Relaxed structures: Mg4Bi3

The amount of Ag in Mg4Bi3 was varied, by putting it in place of one Mg atom in cells of 28 and 14 atoms. In each cell the atoms and the lattice relaxed.

Mg4Bi3 (I-43d), relaxed in BEEF-vdW (VASP):
{"group": "I-43d", "cell": {"a": 9.12}, "sites": [["Bi", "12a", 0, 0.25, 0.375], ["Mg", "16c", 0.0843, 0.0843, 0.0843]]}

Mg4Bi3 (I-43d), relaxed in HSE06 (our DFT code):
{"group": "I-43d", "cell": {"a": 8.976}, "sites": [["Bi", "12a", 0, 0.25, 0.375], ["Mg", "16c", 0.083, 0.083, 0.083]]}

Ag substituting for Mg in Mg4Bi3 (I-43d), 6.25% Ag, relaxed in r2SCAN (our DFT code):
{"group": "R3", "cell": {"a": 12.477, "c": 16.347}, "sites": [["Ag", "3a", 0, 0, 0.6587], ["Bi", "9b", 0.0071, 0.194, 0.5277], ["Bi", "9b", 0.1489, 0.6934, 0.9578], ["Bi", "9b", 0.1728, 0.4591, 0.7104], ["Bi", "9b", 0.1996, 0.1273, 0.7953], ["Mg", "3a", 0, 0, 0.1688], ["Mg", "3a", 0, 0, 0.4052], ["Mg", "3a", 0, 0, 0.9324], ["Mg", "9b", 0.0395, 0.466, 0.5216], ["Mg", "9b", 0.0418, 0.4258, 0.0115], ["Mg", "9b", 0.0455, 0.7857, 0.6388], ["Mg", "9b", 0.0486, 0.5948, 0.782]]}

Ag substituting for Mg in Mg4Bi3 (I-43d), 6.25% Ag, relaxed in PBEsol (our DFT code):
{"group": "R3", "cell": {"a": 12.41, "c": 16.047}, "sites": [["Ag", "3a", 0, 0, 0.6602], ["Bi", "9b", 0.1576, 0.7024, 0.9564], ["Bi", "9b", 0.1638, 0.4562, 0.7117], ["Bi", "9b", 0.1678, 0.466, 0.2003], ["Bi", "9b", 0.1868, 0.7153, 0.4581], ["Mg", "3a", 0, 0, 0.1683], ["Mg", "3a", 0, 0, 0.4062], ["Mg", "3a", 0, 0, 0.9294], ["Mg", "9b", 0.0485, 0.4406, 0.0227], ["Mg", "9b", 0.0506, 0.6154, 0.7789], ["Mg", "9b", 0.0512, 0.4473, 0.5316], ["Mg", "9b", 0.056, 0.7873, 0.6188]]}

Ag substituting for Mg in Mg4Bi3 (I-43d), 6.25% Ag, relaxed in BEEF-vdW (VASP):
{"group": "R3", "cell": {"a": 12.536, "c": 16.898}, "sites": [["Ag", "3a", 0, 0, 0.6698], ["Bi", "9b", 0.0037, 0.1805, 0.5251], ["Bi", "9b", 0.1504, 0.6959, 0.9571], ["Bi", "9b", 0.1686, 0.4612, 0.7084], ["Bi", "9b", 0.1914, 0.7371, 0.4683], ["Mg", "3a", 0, 0, 0.1697], ["Mg", "3a", 0, 0, 0.3953], ["Mg", "3a", 0, 0, 0.9265], ["Mg", "9b", 0.0325, 0.4263, 0.0086], ["Mg", "9b", 0.0346, 0.4552, 0.5204], ["Mg", "9b", 0.0459, 0.7878, 0.6404], ["Mg", "9b", 0.0482, 0.6058, 0.7845]]}

Ag substituting for Mg in Mg4Bi3 (I-43d), 6.25% Ag, relaxed in r2SCAN+SOC (our DFT code):
{"group": "R3", "cell": {"a": 12.656, "c": 15.7}, "sites": [["Ag", "3a", 0, 0, 0.6621], ["Bi", "9b", 0.1635, 0.7071, 0.9578], ["Bi", "9b", 0.1651, 0.4575, 0.7094], ["Bi", "9b", 0.1665, 0.4583, 0.2046], ["Bi", "9b", 0.173, 0.712, 0.4601], ["Mg", "3a", 0, 0, 0.1669], ["Mg", "3a", 0, 0, 0.4131], ["Mg", "3a", 0, 0, 0.9195], ["Mg", "9b", 0.0514, 0.7724, 0.1118], ["Mg", "9b", 0.0533, 0.4434, 0.0253], ["Mg", "9b", 0.0542, 0.786, 0.6151], ["Mg", "9b", 0.0555, 0.447, 0.5288]]}

Ag substituting for Mg in Mg4Bi3 (I-43d), 6.25% Ag, relaxed in HSE06 (our DFT code):
{"group": "R3", "cell": {"a": 12.412, "c": 16.528}, "sites": [["Ag", "3a", 0, 0, 0.6613], ["Bi", "9b", 0.0195, 0.1927, 0.5238], ["Bi", "9b", 0.1481, 0.6932, 0.9578], ["Bi", "9b", 0.1709, 0.4623, 0.7111], ["Bi", "9b", 0.204, 0.7424, 0.4652], ["Mg", "3a", 0, 0, 0.1708], ["Mg", "3a", 0, 0, 0.3978], ["Mg", "3a", 0, 0, 0.9318], ["Mg", "9b", 0.0285, 0.4211, 0.005], ["Mg", "9b", 0.0365, 0.4672, 0.5193], ["Mg", "9b", 0.0408, 0.5898, 0.7861], ["Mg", "9b", 0.0501, 0.7851, 0.6446]]}

Ag substituting for Mg in Mg4Bi3 (I-43d), 12.5% Ag, relaxed in r2SCAN (our DFT code):
{"group": "R3", "cell": {"a": 12.436, "c": 8.068}, "sites": [["Ag", "3a", 0, 0, 0.3295], ["Bi", "9b", 0.0377, 0.8329, 0.0763], ["Bi", "9b", 0.0451, 0.2063, 0.5844], ["Mg", "3a", 0, 0, 0.832], ["Mg", "9b", 0.1111, 0.7284, 0.3827], ["Mg", "9b", 0.113, 0.3958, 0.9027]]}

Ag substituting for Mg in Mg4Bi3 (I-43d), 12.5% Ag, relaxed in PBEsol (our DFT code):
{"group": "R3", "cell": {"a": 12.291, "c": 8.131}, "sites": [["Ag", "3a", 0, 0, 0.3291], ["Bi", "9b", 0.0363, 0.8338, 0.0765], ["Bi", "9b", 0.0441, 0.2031, 0.582], ["Mg", "3a", 0, 0, 0.8334], ["Mg", "9b", 0.1097, 0.7292, 0.3836], ["Mg", "9b", 0.1124, 0.394, 0.9038]]}

Ag substituting for Mg in Mg4Bi3 (I-43d), 12.5% Ag, relaxed in BEEF-vdW (VASP):
{"group": "R3", "cell": {"a": 12.48, "c": 8.412}, "sites": [["Ag", "3a", 0, 0, 0.3416], ["Bi", "9b", 0.0323, 0.8344, 0.0687], ["Bi", "9b", 0.0499, 0.2143, 0.592], ["Mg", "3a", 0, 0, 0.8181], ["Mg", "9b", 0.1071, 0.7338, 0.3689], ["Mg", "9b", 0.1169, 0.4009, 0.9171]]}

Ag substituting for Mg in Mg4Bi3 (I-43d), 12.5% Ag, relaxed in r2SCAN+SOC (our DFT code):
{"group": "R3", "cell": {"a": 12.637, "c": 7.857}, "sites": [["Ag", "3a", 0, 0, 0.8255], ["Bi", "9b", 0.0418, 0.832, 0.5787], ["Bi", "9b", 0.0437, 0.2079, 0.0865], ["Mg", "3a", 0, 0, 0.3336], ["Mg", "9b", 0.1126, 0.7256, 0.8859], ["Mg", "9b", 0.1149, 0.3969, 0.3958]]}

Ag substituting for Mg in Mg4Bi3 (I-43d), 12.5% Ag, relaxed in HSE06 (our DFT code):
{"group": "R3", "cell": {"a": 12.319, "c": 8.216}, "sites": [["Ag", "3a", 0, 0, 0.3356], ["Bi", "9b", 0.0336, 0.8339, 0.0738], ["Bi", "9b", 0.0487, 0.2096, 0.5869], ["Mg", "3a", 0, 0, 0.8264], ["Mg", "9b", 0.1091, 0.7321, 0.3747], ["Mg", "9b", 0.1133, 0.3952, 0.9106]]}
